Tetragonal Sr2Pb2Sb2O from first principles

Sr2Pb2Sb2O was derived from Sr4Sb2O (I4mm; itself a constructed crystal) by replacing 50% of the Sr by Pb in an ordered pattern.

How was it computed?
The geometry is from r2SCAN (VASP, 520 eV cutoff) under symmetry constraints. Single-point runs followed with the hybrid HSE06 (VASP). Values from PBEsol (VASP) follow a separate relaxation.

Computing times, on virtual CPUs of a shared AMD EPYC server
Method | k-points | One run
r2SCAN (VASP) | 8×8×8 | not given
r2SCAN (GPAW) | 8×8×8 | 28 min on 8 CPUs
PBEsol (VASP) | 8×8×8 | not given
LAK (VASP) | 8×8×8 | not given
TM (VASP) | 8×8×8 | not given
PBE0 (VASP) | 4×4×4 | not given
HSE06 (VASP) | 4×4×4 | not given
One run is the wall time to compute the 7-atom cell from scratch, at fixed geometry with those k-points, plus any analysis of its bands, orbitals and charges, which differs between methods.

A machine-learned potential finds that this structure, once disturbed, distorts and gains at least 7 meV per atom. Spin-orbit coupling is left out of the properties listed below, though the crystal holds Pb and Sb.

Where are the atoms?
The crystal is tetragonal (I4mm). Its primitive cell in POSCAR format:
Sr2Pb2Sb2O
1.0
0 -4.9122 0
-4.9122 0 0
2.4561 -2.4561 -8.4624
O Pb Sr Sb
1 2 2 2
Direct
0.1563 0.8437 0.6873
0.9944 0.0056 0.0112
0.3416 0.6584 0.3168
0.6657 0.8343 0.6685
0.1657 0.3343 0.6685
0.5209 0.4791 0.9581
0.808 0.192 0.384

What is known of its stability?
At 0 K, the machine-learned potential SevenNet-0 finds it unstable, with imaginary vibration at the zone centre (down to 41i cm⁻¹).

What does the calculation predict?
Property | r2SCAN | HSE06 | PBEsol
Band gap (eV) | 0.50 | 0.66 | 0.13
Formation energy (eV/atom) | −1.108 | n/a | −0.980
Volume per atom (Å³) | 29.17 | n/a | 28.16
Harmonic-mean electron mass (m_e) | 0.134 | n/a | n/a

In r2SCAN the gap is indirect; the valence edge is mainly Sb p; the conduction edge is mainly Sr d and Pb p. PBE0 typically makes a semiconductor's gap 0.5 eV too wide. The hybrid PBE0 in the program VASP disagrees on the band gap, giving 1.17 eV.